Relaxed surfaces of CaMg2Pt (Pnma)

Miller indices refer to the conventional cell with roughly a = 7.8 Å, b = 8.0 Å, c = 5.6 Å. A slab's termination, or an adsorbate's site, needn't be the most stable one. Unless it was free, the lattice is the bulk crystal's, which may come from another functional.

A (011) slab (12 Ca, 24 Mg and 12 Pt atoms), relaxed in r2SCAN:
48
Lattice="7.9172 0 0 0 9.7537 0 0 0 27.4371" pbc="T T F"
Ca 4.366 0.278 7.538
Ca 7.51 5.155 7.538
Mg 2.847 3.459 7.682
Mg 1.112 8.336 7.682
Pt 5.003 4.555 8.763
Pt 6.873 9.431 8.763
Mg 6.625 2.363 8.857
Mg 5.251 7.24 8.857
Mg 1.341 1.061 9.197
Mg 2.618 5.938 9.197
Pt 1.017 3.732 9.66
Pt 2.941 8.609 9.66
Mg 6.672 4.831 10.743
Mg 5.204 9.708 10.743
Ca 3.688 2.944 10.75
Ca 0.27 7.821 10.75
Ca 7.643 1.847 12.07
Ca 4.233 6.724 12.07
Mg 1.308 4.863 12.163
Mg 2.651 9.74 12.163
Pt 4.943 1.192 13.13
Pt 6.933 6.069 13.13
Mg 5.296 3.879 13.515
Mg 6.58 8.756 13.515
Mg 2.622 2.47 13.922
Mg 1.337 7.347 13.922
Pt 0.984 0.279 14.307
Pt 2.975 5.156 14.307
Mg 6.609 1.485 15.274
Mg 5.267 6.362 15.274
Ca 0.274 4.502 15.367
Ca 3.685 9.378 15.367
Mg 1.246 1.517 16.694
Ca 4.229 3.405 16.687
Mg 2.713 6.394 16.694
Ca 7.647 8.282 16.687
Pt 6.9 2.617 17.777
Pt 4.976 7.494 17.777
Mg 5.299 0.411 18.24
Mg 6.577 5.287 18.24
Mg 1.292 3.986 18.58
Mg 2.666 8.862 18.58
Pt 2.915 1.794 18.674
Pt 1.044 6.671 18.674
Mg 5.07 2.89 19.755
Mg 6.806 7.766 19.755
Ca 0.407 1.194 19.899
Ca 3.551 6.071 19.899

A (001) slab (8 Ca, 16 Mg and 8 Pt atoms), relaxed in r2SCAN:
32
Lattice="7.9403 0 0 0 7.9172 0 0 0 24.7953" pbc="T T F"
Mg 4.327 1.177 7.508
Mg 7.584 1.177 7.508
Ca 1.985 3.653 7.636
Pt 5.955 7.057 7.961
Ca 5.955 4.221 8.605
Pt 1.985 1.032 8.841
Mg 0.507 6.613 8.78
Mg 3.463 6.613 8.78
Pt 1.985 4.946 10.303
Mg 0.434 2.666 10.365
Mg 3.536 2.666 10.365
Ca 5.955 0.297 10.473
Mg 4.439 5.28 11.532
Mg 7.471 5.28 11.532
Pt 5.955 2.986 11.588
Ca 1.985 7.671 11.566
Ca 1.985 3.713 13.229
Pt 5.955 6.944 13.207
Mg 4.439 1.322 13.263
Mg 7.471 1.322 13.263
Ca 5.955 4.256 14.323
Mg 0.434 6.624 14.431
Mg 3.536 6.624 14.431
Pt 1.985 0.988 14.493
Mg 0.507 2.655 16.015
Mg 3.463 2.655 16.015
Pt 1.985 4.99 15.954
Ca 5.955 0.263 16.19
Pt 5.955 3.099 16.834
Ca 1.985 7.611 17.159
Mg 4.327 5.136 17.288
Mg 7.584 5.136 17.288

A (101) slab (12 Ca, 24 Mg and 12 Pt atoms), relaxed in r2SCAN:
48
Lattice="7.9403 0 0 0 9.735 0 0 0 29.4255" pbc="T T F"
Ca 1.985 7.997 7.632
Ca 1.985 3.36 8.419
Mg 4.424 5.614 8.904
Mg 7.486 5.614 8.904
Pt 1.985 0.587 9.337
Mg 4.489 1.496 9.735
Mg 7.421 1.496 9.735
Pt 1.985 6.138 9.847
Pt 5.955 3.815 10.17
Mg 0.348 8.401 10.349
Mg 3.622 8.401 10.349
Mg 0.471 4.206 11.33
Mg 3.499 4.206 11.33
Pt 5.955 9.416 11.306
Ca 5.955 6.46 11.84
Ca 1.985 1.2 12.123
Ca 5.955 2.271 12.687
Ca 1.985 6.694 12.929
Mg 4.434 8.956 13.502
Mg 7.476 8.956 13.502
Pt 1.985 3.818 13.596
Mg 4.416 4.771 14.426
Mg 7.494 4.771 14.426
Pt 1.985 9.437 14.644
Pt 5.955 7.043 14.782
Mg 0.446 1.974 15
Mg 3.524 1.974 15
Pt 5.955 2.928 15.829
Mg 0.464 7.525 15.924
Mg 3.506 7.525 15.924
Ca 5.955 0.051 16.497
Ca 1.985 4.475 16.739
Ca 5.955 5.546 17.303
Ca 1.985 0.285 17.586
Mg 4.441 2.539 18.096
Mg 7.469 2.539 18.096
Pt 1.985 7.064 18.12
Mg 4.318 8.079 19.077
Mg 7.592 8.079 19.077
Pt 1.985 2.93 19.256
Pt 5.955 0.608 19.578
Mg 0.519 5.249 19.69
Mg 3.451 5.249 19.69
Pt 5.955 6.158 20.088
Mg 0.454 1.131 20.521
Mg 3.516 1.131 20.521
Ca 5.955 3.385 21.007
Ca 5.955 8.483 21.793

A (010) slab (8 Ca, 16 Mg and 8 Pt atoms), relaxed in r2SCAN:
32
Lattice="5.6645 0 0 0 7.9172 0 0 0 29.9853" pbc="T T F"
Mg 3.695 1.242 7.565
Mg 4.802 5.201 7.565
Ca 0.679 0.207 8.95
Ca 2.153 4.166 8.95
Pt 4.974 2.996 9.105
Pt 3.523 6.955 9.105
Mg 3.449 1.316 10.589
Mg 5.048 5.274 10.589
Mg 0.599 2.642 11.483
Mg 2.233 6.6 11.483
Pt 2.201 1 13.009
Ca 3.377 3.693 12.998
Pt 0.631 4.959 13.009
Ca 5.12 7.652 12.998
Mg 0.587 2.65 14.535
Mg 2.246 6.609 14.535
Mg 3.419 1.308 15.45
Mg 5.078 5.267 15.45
Ca 0.545 0.265 16.987
Pt 5.033 2.958 16.976
Ca 2.288 4.224 16.987
Pt 3.463 6.917 16.976
Mg 3.431 1.317 18.503
Mg 5.065 5.276 18.503
Mg 0.617 2.643 19.396
Mg 2.215 6.602 19.396
Pt 2.142 0.962 20.88
Pt 0.691 4.921 20.88
Ca 3.511 3.751 21.036
Ca 4.985 7.71 21.036
Mg 0.863 2.717 22.421
Mg 1.969 6.675 22.421

A (111) slab (12 Ca, 24 Mg and 12 Pt atoms), relaxed in r2SCAN:
48
Lattice="9.7537 0 0 -3.2897 9.1623 0 0 0 27.0048" pbc="T T F"
Mg 0.069 8.361 7.779
Ca 6.603 7.066 8.195
Mg 4.752 4.03 8.269
Mg 0.991 1.122 8.453
Pt 3.586 1.724 8.806
Mg 5.876 0.171 8.942
Ca 7.791 2.902 9.014
Pt 8.521 0.125 9.639
Pt 1.258 7.028 9.714
Ca 1.827 4.102 9.886
Mg 3.906 6.828 9.896
Pt 6.084 5.16 10.309
Mg -0.983 5.716 10.594
Mg 4.877 2.709 10.885
Ca -0.348 9.083 10.9
Mg -0.021 1.602 11.509
Mg 6.397 7.693 11.492
Ca 6.758 0.153 12.224
Mg 7.35 3.647 12.321
Mg 1.508 6.536 12.257
Pt 0.278 4.114 12.526
Mg 2.455 2.482 12.982
Ca 4.477 5.23 12.983
Pt 1.181 0.036 13.451
Pt 5.168 2.407 13.554
Ca -1.418 6.374 14.022
Mg 0.604 9.122 14.023
Pt 2.781 7.491 14.479
Mg 1.551 5.068 14.748
Mg 5.463 7.957 14.683
Ca -0.409 2.289 14.781
Mg 6.369 0.841 15.496
Mg 6.416 3.912 15.513
Ca 3.407 2.522 16.105
Mg -1.818 8.895 16.12
Mg 4.042 5.889 16.41
Pt 6.729 6.445 16.696
Mg -0.847 4.776 17.109
Ca 1.232 7.502 17.119
Pt 1.801 4.577 17.291
Pt 7.581 2.317 17.366
Ca 5.021 8.703 17.991
Mg 0.473 2.271 18.063
Pt 2.763 0.718 18.199
Mg 5.358 1.321 18.552
Mg -1.693 7.574 18.736
Ca 6.21 4.538 18.809
Mg 2.99 3.244 19.226
